Relaxed structures: Ia-3d Y3Al5O12(110) on Fm-3m CdO(100)

1 cell of Y3Al5O12(110) on 9 of CdO(100), with [1-11] along [011]; the film is strained by +2.1% and −3.8% in the plane and +0.7% along its normal. The learned potential PET-MAD placed the film on the substrate, for up to three pairs of terminations. DFT then relaxed up to 6 Å on each side of the interface, with the rest of the substrate held and the rest of the film rigid, and the same atoms of each slab alone.

The interface (50 Al, 90 Cd, 210 O and 30 Y atoms), relaxed in r2SCAN+rVV10:
380
Lattice="-9.9822 0 0 -3.3274 -9.9822 0 0 0 57.6" pbc="T T F"
Cd -11.645 -8.32 6.689
Cd -8.318 -8.32 6.689
Cd -4.99 -8.32 6.689
O -9.982 -6.656 6.682
O -6.655 -6.656 6.682
O -3.328 -6.656 6.682
Cd -11.645 -4.993 6.689
Cd -8.318 -4.993 6.689
Cd -4.99 -4.993 6.689
O -9.982 -3.329 6.682
O -6.655 -3.329 6.682
O -3.328 -3.329 6.682
Cd -8.318 -1.665 6.689
Cd -4.99 -1.665 6.689
Cd -1.663 -1.665 6.689
O -6.655 -0.001 6.682
O -3.328 -0.001 6.682
O 0 -0.001 6.682
O -11.65 -8.32 9.025
O -8.322 -8.32 9.025
O -4.995 -8.32 9.025
Cd -9.985 -6.657 9.013
Cd -6.657 -6.657 9.013
Cd -3.33 -6.657 9.013
O -8.322 -4.993 9.025
O -4.995 -4.993 9.025
O -1.668 -4.993 9.025
Cd -9.985 -3.33 9.013
Cd -6.657 -3.33 9.013
Cd -3.33 -3.33 9.013
O -8.322 -1.665 9.025
O -4.995 -1.665 9.025
O -1.668 -1.665 9.025
Cd -6.657 -0.002 9.013
Cd -3.33 -0.002 9.013
Cd -0.003 -0.002 9.013
Cd -11.646 -8.319 11.353
Cd -8.319 -8.319 11.353
Cd -4.991 -8.319 11.353
O -9.982 -6.655 11.353
O -6.655 -6.655 11.353
O -3.327 -6.655 11.353
Cd -8.318 -4.991 11.353
Cd -4.991 -4.991 11.353
Cd -1.664 -4.991 11.353
O -9.982 -3.327 11.353
O -6.655 -3.327 11.353
O -3.327 -3.327 11.353
Cd -8.319 -1.664 11.353
Cd -4.991 -1.664 11.353
Cd -1.664 -1.664 11.353
O -6.655 0 11.353
O -3.327 0 11.353
O 0 0 11.353
O -11.646 -8.319 13.706
O -8.319 -8.319 13.706
O -4.991 -8.319 13.706
Cd -9.982 -6.655 13.706
Cd -6.655 -6.655 13.706
Cd -3.327 -6.655 13.706
O -8.318 -4.991 13.706
O -4.991 -4.991 13.706
O -1.664 -4.991 13.706
Cd -9.982 -3.327 13.706
Cd -6.655 -3.327 13.706
Cd -3.327 -3.327 13.706
O -8.319 -1.664 13.706
O -4.991 -1.664 13.706
O -1.664 -1.664 13.706
Cd -6.655 0 13.706
Cd -3.327 0 13.706
Cd 0 0 13.706
Cd -11.646 -8.319 16.059
Cd -8.319 -8.319 16.059
Cd -4.991 -8.319 16.059
O -9.982 -6.655 16.059
O -6.655 -6.655 16.059
O -3.327 -6.655 16.059
Cd -8.318 -4.991 16.059
Cd -4.991 -4.991 16.059
Cd -1.664 -4.991 16.059
O -9.982 -3.327 16.059
O -6.655 -3.327 16.059
O -3.327 -3.327 16.059
Cd -8.319 -1.664 16.059
Cd -4.991 -1.664 16.059
Cd -1.664 -1.664 16.059
O -6.655 0 16.059
O -3.327 0 16.059
O 0 0 16.059
O -11.646 -8.319 18.412
O -8.319 -8.319 18.412
O -4.991 -8.319 18.412
Cd -9.982 -6.655 18.412
Cd -6.655 -6.655 18.412
Cd -3.327 -6.655 18.412
O -8.318 -4.991 18.412
O -4.991 -4.991 18.412
O -1.664 -4.991 18.412
Cd -9.982 -3.327 18.412
Cd -6.655 -3.327 18.412
Cd -3.327 -3.327 18.412
O -8.319 -1.664 18.412
O -4.991 -1.664 18.412
O -1.664 -1.664 18.412
Cd -6.655 0 18.412
Cd -3.327 0 18.412
Cd 0 0 18.412
Cd -11.646 -8.319 20.765
Cd -8.319 -8.319 20.765
Cd -4.991 -8.319 20.765
O -9.982 -6.655 20.765
O -6.655 -6.655 20.765
O -3.327 -6.655 20.765
Cd -8.318 -4.991 20.765
Cd -4.991 -4.991 20.765
Cd -1.664 -4.991 20.765
O -9.982 -3.327 20.765
O -6.655 -3.327 20.765
O -3.327 -3.327 20.765
Cd -8.319 -1.664 20.765
Cd -4.991 -1.664 20.765
Cd -1.664 -1.664 20.765
O -6.655 0 20.765
O -3.327 0 20.765
O 0 0 20.765
O -11.646 -8.319 23.117
O -8.319 -8.319 23.117
O -4.991 -8.319 23.117
Cd -9.982 -6.655 23.117
Cd -6.655 -6.655 23.117
Cd -3.327 -6.655 23.117
O -8.318 -4.991 23.117
O -4.991 -4.991 23.117
O -1.664 -4.991 23.117
Cd -9.982 -3.327 23.117
Cd -6.655 -3.327 23.117
Cd -3.327 -3.327 23.117
O -8.319 -1.664 23.117
O -4.991 -1.664 23.117
O -1.664 -1.664 23.117
Cd -6.655 0 23.117
Cd -3.327 0 23.117
Cd 0 0 23.117
O -10.096 -9.968 25.334
O -3.299 -0.154 25.313
Cd -11.69 -8.275 25.448
Cd -8.263 -4.963 25.358
O -3.373 -3.318 25.423
Cd -1.613 -1.731 25.357
O -0.018 -0.008 25.428
Cd -8.307 -8.312 25.47
Cd -4.968 -8.266 25.481
O -9.966 -6.595 25.468
O -6.688 -6.602 25.466
O -3.297 -6.648 25.493
Cd -4.976 -5.048 25.528
O -10.015 -3.39 25.464
Cd -8.434 -1.743 25.513
Cd -1.796 -4.922 25.555
O -6.641 -3.432 25.56
Cd -5.02 -1.796 25.552
Cd -6.879 -0.257 27.429
Cd -3.083 -0.213 27.403
O -8.252 -8.922 27.581
Cd -9.854 -5.898 27.563
O -5.202 -8.33 27.712
O -8.345 -1.983 27.83
O -1.656 -4.401 27.86
O -5.231 -1.904 27.979
Cd -6.726 -3.562 28.143
O -11.128 -7.509 28.18
Cd -10.285 -2.775 28.206
Cd -3.287 -7.794 28.326
Cd -7.013 -7.224 28.441
O -8.191 -5.274 28.776
O -5.113 -5.059 28.892
Cd -3.592 -3.262 28.879
O -2.988 -1.036 29.283
O -10.48 -9.821 29.463
Al -10.33 -8.1 29.674
Cd -1.828 -5.423 29.825
Y -5.02 -0.337 29.821
O -3.037 -9.008 30.147
O -8.611 -8.075 30.077
O -10.506 -1.808 30.139
O -6.097 -7.434 30.528
Al -5.173 -5.921 30.45
Al -8.342 -4.749 30.504
Y -5.023 -9.765 30.582
O -7.343 -3.273 30.563
Y -8.493 -1.162 30.558
O -11.073 -7.199 30.95
O -3.557 -6.411 30.941
O -10.014 -4.42 30.907
O -2.601 -3.647 30.86
O -7.127 -9.701 31.592
Al -1.011 -2.909 31.59
O -6.312 -1.142 31.588
Al -2.668 -7.947 31.677
Al -7.621 -7.832 31.651
O -8.04 -5.966 31.781
O -5.524 -4.751 31.781
Al -6.061 -2.965 31.878
O -11.777 -9.579 32.327
O -1.788 -1.313 32.338
O -4.202 -8.621 32.526
O -9.381 -2.262 32.509
O -4.413 -2.516 32.65
Al -10.104 -9.834 32.746
O -9.196 -8.32 32.694
Y -10.12 -6.002 32.708
Y -3.452 -4.816 32.675
Al -3.458 -1.024 32.74
O -12.207 -6.838 33.199
O -1.39 -4.008 33.176
O -6.8 -7.673 33.36
O -6.83 -3.155 33.472
Al -5.126 -7.914 33.829
Y -6.798 -5.443 33.837
Y -10.122 -0.444 33.776
Al -8.525 -2.952 33.862
O -4.747 -6.244 34.26
O -8.868 -4.628 34.266
O -3.761 -0.511 34.4
O -6.499 -0.38 34.407
Al -11.801 -7.311 34.846
Al -1.794 -3.55 34.839
Y -8.478 -8.53 34.855
O -10.124 -6.81 34.896
O -3.475 -4.041 34.885
Y -5.101 -2.316 34.891
O -4.85 -9.112 35.102
O -8.769 -1.746 35.121
O -12.072 -9.025 35.219
O -1.526 -1.839 35.22
O -7.734 -6.511 35.762
O -5.864 -4.349 35.762
Al -9.294 -5.43 35.935
Al -4.303 -5.43 35.936
Al -7.629 -0.439 35.935
Al -2.639 -0.438 35.935
O -2.742 -6.511 36.109
O -10.855 -4.349 36.108
O -7.089 -9.031 36.642
O -6.505 -1.828 36.641
O -9.837 -9.107 36.769
O -3.758 -1.751 36.77
Y -3.473 -8.536 37.009
Al -6.808 -7.321 37.011
O -5.13 -6.821 36.96
O -8.465 -4.04 36.958
Al -6.788 -3.538 37.012
Y -10.125 -2.323 37.009
O -8.756 -0.519 37.47
O -1.51 -0.359 37.47
O -9.733 -6.244 37.619
O -3.867 -4.615 37.62
Al -10.111 -7.919 38.05
Al -3.486 -2.94 38.049
Y -11.79 -5.429 38.073
Y -5.135 -0.438 38.081
O -11.791 -7.72 38.498
O -1.807 -3.139 38.498
O -7.2 -6.85 38.666
O -6.398 -4.008 38.668
Al -5.117 -9.817 39.132
Y -5.139 -6.049 39.135
Y -8.459 -4.812 39.134
Al -8.48 -1.044 39.132
O -4.2 -8.323 39.199
O -9.397 -2.538 39.198
O -9.183 -8.623 39.362
O -4.414 -2.236 39.361
O -6.793 -9.518 39.526
O -6.804 -1.341 39.526
O -3.079 -6.049 40.051
O -10.519 -4.811 40.052
Al -12.621 -7.926 40.202
Al -7.631 -7.926 40.202
Al -10.957 -2.934 40.201
Al -5.967 -2.934 40.201
O -12.182 -9.802 40.351
O -1.415 -1.058 40.351
O -8.468 -6.332 40.875
O -5.129 -4.527 40.878
O -6.078 -7.227 41.041
O -7.519 -3.633 41.041
O -11.06 -7.528 41.204
O -2.537 -3.332 41.205
Y -10.123 -9.802 41.27
Al -10.143 -6.034 41.272
Al -3.454 -4.826 41.272
Y -3.475 -1.058 41.269
O -8.061 -9 41.736
O -5.536 -1.859 41.736
O -3.469 -8.131 41.905
O -10.127 -2.729 41.905
Y -6.798 -5.429 42.322
Y -10.127 -0.439 42.33
Al -5.149 -7.931 42.353
Al -8.447 -2.928 42.353
O -5.528 -9.606 42.783
O -8.068 -1.254 42.785
O -10.421 -5.511 42.933
O -3.175 -5.351 42.932
O -10.128 -9.03 43.445
Al -8.451 -8.529 43.391
Y -11.787 -7.315 43.395
Y -1.809 -3.545 43.394
Al -5.146 -2.33 43.391
O -3.468 -1.829 43.444
O -5.423 -6.743 43.634
O -8.173 -4.117 43.634
O -8.17 -6.818 43.76
O -5.426 -4.04 43.761
O -12.518 -9.34 44.295
O -1.079 -1.52 44.294
Al -9.293 -5.429 44.467
Al -4.302 -5.43 44.467
Al -7.63 -0.439 44.468
Al -2.64 -0.439 44.467
O -7.527 -9.34 44.641
O -6.069 -1.52 44.642
O -3.178 -6.819 45.174
O -10.416 -4.04 45.174
O -10.413 -6.742 45.302
O -3.182 -4.116 45.302
O -5.151 -9 45.528
Al -3.464 -8.517 45.544
Y -6.8 -3.604 45.496
Y -6.793 -7.329 45.585
Al -10.163 -2.325 45.588
O -8.442 -1.893 45.573
O -5.443 -5.539 46.017
O -10.55 -9.601 46.097
O -3.114 -1.278 46.079
O -8.15 -5.262 46.154
Al -3.465 -2.919 46.529
Y -5.152 -0.446 46.509
Al -10.201 -7.935 46.569
Y -11.751 -5.42 46.684
O -8.518 -8.176 46.95
O -5.184 -2.78 46.921
O -3.015 -8.989 47.161
O -0.618 -1.783 47.215
Y -8.497 -0.86 47.616
Al -5.156 -6.028 47.733
Y -5.072 -9.665 47.776
O -6.154 -7.501 47.834
O -11.049 -7.212 47.886
Al -8.438 -4.943 47.904
O -2.584 -3.526 47.913
O -3.456 -6.279 48.055
O -10.114 -4.458 48.133
O -7.184 -9.855 48.34
O -6.406 -1.089 48.427
O -7.588 -3.398 48.474
Al -5.809 -2.944 48.619
Al -7.845 -8.055 48.652
O -5.408 -4.709 48.838
Al -1.027 -2.89 48.777
Al -12.506 -7.73 48.9
O -8.35 -6.352 48.952
O -11.582 -9.345 49.475
O -4.028 -8.645 49.527
O -9.553 -1.942 49.466
O -1.975 -1.089 49.748
Al -3.705 -1.002 49.653
Y -3.359 -4.724 49.799
O -4.581 -2.455 49.851
Al -6.709 -0.128 49.93
O -8.697 -8.968 50.07
Y -10.127 -5.629 50.208
Al -8.226 -2.868 50.234
O -2.194 -6.568 50.309
O -1.496 -3.842 50.254
Y -9.96 -0.229 50.648
O -7.455 -1.411 50.934
O -8.698 -4.271 51.044

The strained slab of Ia-3d Y3Al5O12(110) alone (50 Al, 120 O and 30 Y atoms), relaxed in r2SCAN+rVV10:
200
Lattice="-9.9822 0 0 -3.3274 -9.9822 0 0 0 35.84" pbc="T T F"
O -7.264 -0.034 6.948
Y -5.294 -0.416 7.633
Al -10.83 -8.414 7.737
O -8.954 -8.361 7.898
O -12.716 -8.854 7.978
O -0.657 -1.484 7.99
O -6.265 -7.605 8.263
O -7.279 -3.189 8.318
Y -8.608 -1.13 8.398
Y -4.878 -9.559 8.53
Al -8.351 -4.495 8.641
O -11.1 -7.059 8.764
Al -5.416 -6.255 8.843
O -9.99 -4.205 8.796
O -2.688 -3.314 8.791
O -3.744 -6.377 8.915
O -7.15 -9.841 9.192
Al -7.783 -7.925 9.35
Al -1.094 -2.762 9.323
O -6.385 -1.079 9.401
Al -2.654 -7.727 9.533
O -8.082 -6.001 9.451
O -5.676 -4.738 9.661
Al -6.103 -2.906 9.739
O -11.78 -9.516 10.179
Y -3.389 -4.584 10.275
O -9.361 -2.161 10.34
O -1.764 -1.136 10.256
O -4.178 -8.538 10.364
O -9.169 -8.352 10.527
Y -10.216 -5.898 10.451
O -4.517 -2.448 10.513
Al -3.471 -1.012 10.522
Al -10.141 -9.811 10.623
O -6.78 -7.622 11.046
O -1.361 -3.932 11.034
O -12.216 -6.744 11.056
O -6.888 -3.114 11.309
Y -0.132 -0.39 11.643
Al -5.151 -7.88 11.682
Al -8.582 -2.91 11.709
Y -6.807 -5.398 11.758
O -8.879 -4.596 12.093
O -4.81 -6.241 12.16
O -3.786 -0.456 12.193
O -6.518 -0.352 12.265
Y -8.499 -8.489 12.688
Al -11.807 -7.247 12.683
O -10.121 -6.776 12.712
O -3.511 -3.993 12.698
Al -1.827 -3.521 12.676
Y -5.1 -2.281 12.74
O -4.875 -9.079 12.94
O -8.795 -1.71 12.975
O -12.082 -8.971 13.061
O -1.552 -1.804 13.078
O -7.752 -6.473 13.6
O -5.882 -4.312 13.601
Al -9.313 -5.393 13.774
Al -4.321 -5.393 13.774
Al -7.647 -0.401 13.774
Al -2.657 -0.401 13.773
O -2.76 -6.473 13.948
O -10.873 -4.311 13.947
O -7.107 -8.994 14.481
O -6.523 -1.791 14.48
O -9.855 -9.07 14.608
O -3.777 -1.713 14.608
Y -3.491 -8.499 14.848
Al -6.826 -7.283 14.85
O -5.148 -6.784 14.798
O -8.483 -4.002 14.797
Y -10.143 -2.286 14.847
Al -6.806 -3.501 14.851
O -8.775 -0.482 15.309
O -1.528 -0.321 15.309
O -9.751 -6.206 15.458
O -3.885 -4.577 15.459
Al -10.13 -7.881 15.889
Y -1.827 -5.391 15.912
Al -3.505 -2.903 15.888
Y -5.153 -0.401 15.919
O -11.809 -7.683 16.337
O -1.825 -3.102 16.337
O -7.218 -6.812 16.505
O -6.416 -3.971 16.507
Al -5.135 -9.779 16.97
O -4.218 -8.286 17.038
Y -5.157 -6.012 16.974
Y -8.477 -4.775 16.973
O -9.415 -2.5 17.036
Al -8.498 -1.007 16.971
O -9.201 -8.586 17.201
O -4.433 -2.198 17.2
O -6.811 -9.48 17.364
O -6.822 -1.303 17.365
O -3.098 -6.012 17.89
O -10.537 -4.773 17.891
Al -7.649 -7.888 18.041
Al -2.657 -7.888 18.04
Al -5.985 -2.897 18.04
Al -0.994 -2.897 18.04
O -12.2 -9.764 18.19
O -1.434 -1.021 18.19
O -8.486 -6.294 18.714
O -5.148 -4.489 18.716
O -6.097 -7.189 18.879
O -7.537 -3.596 18.88
O -11.078 -7.49 19.043
O -2.555 -3.294 19.044
Y -10.142 -9.765 19.108
Al -10.161 -5.997 19.11
Al -3.472 -4.788 19.11
Y -3.493 -1.02 19.108
O -8.079 -8.963 19.574
O -5.554 -1.821 19.575
O -3.487 -8.094 19.744
O -10.145 -2.692 19.744
Al -5.167 -7.893 20.192
Y -6.816 -5.392 20.161
Al -8.465 -2.89 20.192
Y -0.163 -0.401 20.168
O -5.547 -9.569 20.621
O -8.087 -1.216 20.624
O -10.439 -5.473 20.772
O -3.193 -5.314 20.771
Al -8.469 -8.491 21.23
Y -11.805 -7.278 21.233
Y -1.827 -3.508 21.232
Al -5.164 -2.293 21.23
O -10.147 -8.992 21.284
O -3.487 -1.792 21.283
O -5.441 -6.705 21.473
O -8.192 -4.079 21.472
O -8.188 -6.781 21.599
O -5.444 -4.003 21.6
O -12.537 -9.303 22.133
O -1.097 -1.482 22.133
Al -9.312 -5.392 22.306
Al -4.32 -5.392 22.306
Al -7.649 -0.402 22.307
Al -2.658 -0.402 22.306
O -7.545 -9.302 22.479
O -6.088 -1.482 22.48
O -3.196 -6.782 23.012
O -10.435 -4.003 23.013
O -10.432 -6.704 23.141
O -3.2 -4.079 23.14
Y -6.819 -3.567 23.335
O -5.169 -8.963 23.367
Al -3.482 -8.479 23.383
Y -6.811 -7.292 23.423
Al -10.181 -2.288 23.427
O -8.46 -1.855 23.412
O -10.569 -9.564 23.935
O -5.461 -5.501 23.856
O -3.132 -1.24 23.918
O -8.168 -5.224 23.993
Y -5.17 -0.408 24.347
Al -10.219 -7.898 24.408
Al -3.484 -2.882 24.367
Y -11.769 -5.383 24.523
O -8.536 -8.139 24.788
O -5.202 -2.742 24.76
O -3.034 -8.952 25
O -0.636 -1.745 25.054
Y -8.515 -0.823 25.455
Y -5.09 -9.628 25.615
Al -5.174 -5.99 25.571
O -6.172 -7.463 25.672
O -11.067 -7.174 25.724
Al -8.456 -4.905 25.743
O -2.603 -3.489 25.752
O -3.475 -6.242 25.894
O -10.132 -4.421 25.971
O -7.202 -9.818 26.179
O -7.607 -3.361 26.312
O -6.424 -1.052 26.265
Al -7.863 -8.018 26.491
Al -5.827 -2.907 26.458
Al -1.045 -2.852 26.616
Al -12.524 -7.693 26.738
O -5.426 -4.672 26.676
O -8.368 -6.314 26.79
O -11.6 -9.307 27.313
O -9.571 -1.904 27.305
O -4.046 -8.607 27.366
Al -3.724 -0.965 27.492
Y -3.377 -4.686 27.637
O -1.993 -1.052 27.586
O -4.599 -2.417 27.69
Al -6.727 -0.091 27.769
O -8.715 -8.931 27.909
Y -10.145 -5.592 28.047
O -2.212 -6.53 28.147
O -1.514 -3.804 28.093
Al -8.245 -2.83 28.073
Y -9.978 -0.192 28.486
O -7.474 -1.373 28.772
O -8.717 -4.234 28.883
